Relaxed surfaces of AlGaAs2O8 (P-1)

Miller indices refer to the conventional cell with roughly a = 5.7 Å, b = 4.4 Å, c = 5.2 Å, alpha = 90.0°, beta = 123.1°, gamma = 90.0°. A slab's termination, or an adsorbate's site, needn't be the most stable one. Unless it was free, the lattice is the bulk crystal's, which may come from another functional.

A (01-1) slab (4 Al, 8 As, 4 Ga and 32 O atoms), relaxed in r2SCAN+rVV10:
48
Lattice="5.72 0 0 -2.8575 6.1907 0 0 0 25.7353" pbc="T T F"
O -1.35 2.974 6.854
O 1.609 3.206 6.996
As 3.042 3.096 7.908
O 0.195 1.153 8.028
Al 0.088 3.1 8.014
O 3.033 5.021 8.018
O -0.028 5.06 8.027
O 2.859 1.187 8.11
Ga 4.378 0 8.337
As 1.502 0.006 8.37
O 4.281 3.068 9.255
O 1.45 3.168 9.406
O -1.408 6.129 10.111
O 4.362 0.061 10.215
Ga -1.431 3.112 11.189
As 1.426 3.111 11.172
O 0.062 1.846 11.253
O 2.772 1.932 11.312
O 0.089 4.297 11.296
Al 2.871 0.021 11.393
As 5.696 0.012 11.432
O 2.803 4.364 11.354
O -1.48 6.165 12.49
O 4.32 0.085 12.593
O 1.401 3.039 13.142
O -1.377 3.15 13.246
As 0.024 3.112 14.304
Al 2.85 3.104 14.342
O 2.949 1.192 14.424
O 0.061 4.951 14.382
O 2.774 5.018 14.439
Ga 1.432 0.013 14.546
O -0.061 1.278 14.482
As 4.295 0.013 14.563
O 1.359 3.063 15.52
O -1.449 3.186 15.624
O 1.413 6.147 16.329
O 1.44 0.056 16.48
Ga 1.343 3.125 17.398
As 4.219 3.118 17.365
O 2.862 1.937 17.626
Al 5.633 0.024 17.722
O -0.195 1.971 17.707
O -0.169 4.294 17.717
O 2.891 4.255 17.708
As 2.679 0.028 17.827
O 1.254 6.109 18.739
O 1.35 0.15 18.882

A (001) slab (3 Al, 6 As, 3 Ga and 24 O atoms), relaxed in r2SCAN+rVV10 with the first 12 atoms held:
36
Lattice="4.3902 0 0 0.0015 5.72 0 0 0 26.5761" pbc="T T F"
O 0.895 1.467 11.364
O 0.734 4.237 11.352
Al 4.356 0.003 12.184
As 4.356 2.863 12.184
O 3.589 1.489 13.015
O 3.428 4.258 13.003
O 1.234 2.931 13.539
O 1.334 5.628 13.525
Ga 2.152 1.433 14.375
As 2.153 4.293 14.375
O 2.972 2.959 15.224
O 3.072 5.656 15.21
O 0.468 1.27 6.841
O 0.743 4.262 6.903
Al 0.051 2.797 7.837
As 0.105 5.602 7.777
O 3.408 4.33 8.486
O 3.333 1.415 8.602
O 1.177 0.05 9.19
O 1.286 2.761 9.17
As 2.186 1.439 9.982
Ga 2.165 4.292 9.992
O 2.986 0.09 10.832
O 3.08 2.806 10.831
O 0.716 1.387 15.747
O 0.873 4.317 15.751
Al 4.324 2.867 16.573
As 4.36 5.714 16.571
O 3.346 1.416 17.346
O 3.514 4.356 17.379
O 1.109 0.067 17.957
O 1.145 2.786 18.024
As 2.226 1.53 18.735
Ga 2.225 4.339 18.785
O 2.639 0.2 19.748
O 2.874 2.816 19.691

A (010) slab (3 Al, 6 As, 3 Ga and 24 O atoms), relaxed in r2SCAN+rVV10 with the first 14 atoms held:
36
Lattice="5.232 0 0 -2.1068 4.7908 0 0 0 26.7632" pbc="T T F"
O 0.439 3.208 11.013
O 1.459 0.794 11.36
O 2.982 3.107 11.522
Al 5.202 0.017 12.286
As 1.532 2.412 12.286
O 0.083 1.717 13.05
O 1.606 4.031 13.212
O 2.626 1.617 13.559
O -0.967 4.157 13.658
As 2.578 0.021 14.481
Ga 4.141 2.417 14.481
O 4.016 0.677 15.304
O 0.424 3.216 15.403
O 1.444 0.802 15.75
O 1.299 0.727 6.92
O 2.644 3.15 6.974
As 1.55 2.155 7.832
Al 3.115 4.688 7.958
O -0.059 1.776 8.545
O 1.495 4.129 8.758
O 2.555 1.655 9.205
O -1.024 4.161 9.32
Ga 4.15 2.41 10.107
As 0.499 4.79 10.077
O 4.027 0.685 10.918
O 2.967 3.129 15.916
Al 5.177 0.038 16.667
As 1.53 2.405 16.684
O 0.006 1.752 17.394
O 1.542 4.079 17.572
O 2.497 1.705 18.022
O -1.108 4.245 18.136
Ga 4.177 2.346 18.87
As 0.477 4.661 18.879
O 3.682 0.781 19.839
O 0.26 3.265 19.866

A (011) slab (4 Al, 8 As, 4 Ga and 32 O atoms), relaxed in r2SCAN+rVV10:
48
Lattice="5.72 0 0 -2.8598 6.2151 0 0 0 25.7068" pbc="T T F"
O 2.928 0.11 6.863
O 2.705 6.137 6.966
As 4.202 0.002 8.004
O 1.332 2.008 8.006
O -1.384 4.19 8.029
Ga -1.441 6.209 7.959
O 1.359 4.285 8.081
O 4.315 1.925 8.186
As -0.011 3.108 8.36
Al 2.826 3.102 8.366
O 2.933 0.008 9.328
O 2.815 6.155 9.4
O 0.04 3.154 10.107
O 2.765 3.074 10.167
O 1.404 1.245 11.223
O -1.475 5.061 11.24
As -2.851 6.202 11.174
Al 0.004 6.203 11.195
O 4.346 1.117 11.33
As 1.447 3.099 11.398
Ga 4.285 3.088 11.411
O 1.46 4.954 11.359
O 0.099 3.109 12.535
O 2.79 3.04 12.599
O 0.076 0.039 13.108
O -0.092 6.185 13.172
O -1.453 4.34 14.348
As -1.44 6.195 14.309
Ga 1.442 6.206 14.296
O 4.241 1.962 14.377
O 1.463 1.834 14.484
Al 0.003 3.091 14.512
As 2.858 3.092 14.532
O 1.481 4.233 14.466
O 0.101 0.004 15.54
O -0.034 6.14 15.6
O 2.912 3.139 16.307
O -0.067 3.071 16.379
Al -2.819 6.192 17.341
As 0.017 6.186 17.347
O 4.272 1.154 17.521
O -1.352 5.009 17.626
O 1.534 1.071 17.701
As -1.335 3.077 17.703
Ga 1.448 3.085 17.748
O 1.391 5.104 17.677
O 3.022 3.157 18.741
O -0.062 2.969 18.844

A (01-1) slab (6 Al, 12 As, 6 Ga and 48 O atoms), relaxed in r2SCAN+rVV10 with the first 24 atoms held:
72
Lattice="5.72 0 0 -2.8575 6.1907 0 0 0 31.9504" pbc="T T F"
O 1.396 3.036 13.185
O -1.373 3.159 13.291
Ga 1.43 0.017 14.421
As 4.29 0.017 14.421
O 2.955 1.197 14.401
As 0.001 3.113 14.421
Al 2.861 3.113 14.421
O 0.07 4.968 14.362
O 2.767 5.028 14.441
O -0.068 1.258 14.481
O 1.375 3.066 15.552
O -1.395 3.189 15.658
O 1.398 6.137 16.293
O 1.485 0.07 16.398
Al 0 0.023 17.529
As 2.86 0.023 17.529
O -0.095 1.938 17.549
O 2.928 1.878 17.469
As -1.429 3.118 17.529
Ga 1.431 3.118 17.529
O 2.956 4.299 17.509
O -0.067 4.359 17.589
O 1.376 6.167 18.66
O 1.464 0.1 18.765
O -1.366 2.969 6.899
O 1.597 3.211 7.04
O 0.186 1.157 8.028
As 3.028 3.098 7.96
O 3.025 5.026 8.02
O -0.038 5.061 8.025
O 2.848 1.186 8.123
Al 0.076 3.102 8.058
Ga 4.368 0.001 8.315
As 1.492 0.009 8.355
O 4.272 3.079 9.301
O 1.448 3.164 9.451
O -1.416 6.13 10.101
O 4.36 0.057 10.194
As 1.424 3.109 11.241
O 0.056 1.838 11.266
O 2.775 1.927 11.335
Ga -1.431 3.114 11.261
O 0.087 4.303 11.316
Al 2.872 0.02 11.361
As 5.709 0.011 11.382
O 2.803 4.373 11.372
O -1.477 6.164 12.459
O 4.322 0.088 12.558
O 4.259 3.048 19.392
O 1.48 3.163 19.492
O 0.085 1.209 20.616
Al -0.011 3.116 20.589
As 2.872 3.124 20.568
O -0.084 5.023 20.635
O 2.92 4.954 20.578
As 1.436 0.027 20.71
Ga 4.291 0.022 20.69
O 2.804 1.297 20.684
O 4.221 3.079 21.756
O 1.419 3.197 21.849
O -1.445 6.162 22.499
O 4.309 0.057 22.649
As 1.368 3.127 23.595
Ga 4.212 3.135 23.636
O 0.012 1.95 23.827
Al 2.785 0.034 23.893
O 2.674 1.978 23.923
O 0.041 4.265 23.926
O 2.698 4.3 23.93
As 5.553 0.038 23.991
O -1.594 6.115 24.911
O 4.227 0.167 25.051
